Relaxed crystal structures

CaAg7Al5 (Imm2), relaxed in r2SCAN+rVV10:
{"group": "Imm2", "cell": {"a": 5.358, "b": 9.244, "c": 9.135}, "sites": [["Ca", "2a", 0, 0, 0], ["Ag", "2a", 0, 0, 0.3364], ["Ag", "2a", 0, 0, 0.6525], ["Ag", "2b", 0, 0.5, 0.2785], ["Ag", "4d", 0, 0.292, 0.5084], ["Ag", "4d", 0, 0.3442, 0.9991], ["Al", "2b", 0, 0.5, 0.7274], ["Al", "8e", 0.2492, 0.2539, 0.2551]]}

CaAg (Cmcm), relaxed in r2SCAN+rVV10:
{"group": "Cmcm", "cell": {"a": 4.055, "b": 11.231, "c": 4.614}, "sites": [["Ca", "4c", 0, 0.1419, 0.25], ["Ag", "4c", 0, 0.4262, 0.25]]}

CaAg2 (Imma), relaxed in r2SCAN+rVV10:
{"group": "Imma", "cell": {"a": 4.661, "b": 7.189, "c": 8.088}, "sites": [["Ca", "4e", 0, 0.25, 0.547], ["Ag", "8h", 0, 0.0515, 0.1623]]}

Ag2Al (Cmcm), relaxed in r2SCAN+rVV10:
{"group": "Cmcm", "cell": {"a": 8.659, "b": 4.897, "c": 4.591}, "sites": [["Al", "4c", 0, 0.1774, 0.25], ["Ag", "8g", 0.3385, 0.1839, 0.25]]}

AgAl (P-6m2), relaxed in r2SCAN+rVV10:
{"group": "P-6m2", "cell": {"a": 2.914, "c": 4.414}, "sites": [["Ag", "1a", 0, 0, 0], ["Al", "1d", "1/3", "2/3", 0.5]]}

CaAl (Cmcm), relaxed in r2SCAN+rVV10:
{"group": "Cmcm", "cell": {"a": 4.022, "b": 11.904, "c": 4.523}, "sites": [["Ca", "4c", 0, 0.1512, 0.25], ["Al", "4c", 0, 0.4366, 0.25]]}

CaAg2Al3 (P6/mmm), relaxed in r2SCAN+rVV10:
{"group": "P6/mmm", "cell": {"a": 5.487, "c": 4.368}, "sites": [["Ca", "1a", 0, 0, 0], ["Ag", "2c", "1/3", "2/3", 0], ["Al", "3g", 0.5, 0, 0.5]]}

Ca3Al4 (Immm), relaxed in r2SCAN+rVV10:
{"group": "Immm", "cell": {"a": 3.857, "b": 20.016, "c": 4.545}, "sites": [["Ca", "2d", 0.5, 0, 0.5], ["Ca", "4h", 0, 0.3075, 0.5], ["Al", "4h", 0, 0.1368, 0.5], ["Al", "4g", 0, 0.0661, 0]]}

Ca3Al4 (Immm), relaxed in r2SCAN:
{"group": "Immm", "cell": {"a": 3.889, "b": 20.045, "c": 4.546}, "sites": [["Ca", "2d", 0.5, 0, 0.5], ["Ca", "4h", 0, 0.3079, 0.5], ["Al", "4h", 0, 0.1367, 0.5], ["Al", "4g", 0, 0.066, 0]]}

Ca5Al6 (Cmmm), relaxed in r2SCAN+rVV10:
{"group": "Cmmm", "cell": {"a": 4.538, "b": 31.933, "c": 3.916}, "sites": [["Ca", "2c", 0.5, 0, 0.5], ["Ca", "4j", 0, 0.12, 0.5], ["Ca", "4i", 0, 0.3072, 0], ["Al", "4i", 0, 0.0413, 0], ["Al", "4i", 0, 0.4145, 0], ["Al", "4j", 0, 0.2263, 0.5]]}

Ca2Al3 (Cmcm), relaxed in r2SCAN+rVV10:
{"group": "Cmcm", "cell": {"a": 3.815, "b": 27.962, "c": 4.556}, "sites": [["Ca", "4c", 0, 0.4284, 0.25], ["Ca", "4c", 0, 0.709, 0.25], ["Al", "4c", 0, 0.0235, 0.25], ["Al", "4c", 0, 0.1181, 0.25], ["Al", "4c", 0, 0.8312, 0.25]]}

CaAl2 (P6/mmm), relaxed in r2SCAN+rVV10:
{"group": "P6/mmm", "cell": {"a": 4.592, "c": 3.693}, "sites": [["Ca", "1a", 0, 0, 0], ["Al", "2d", "1/3", "2/3", 0.5]]}
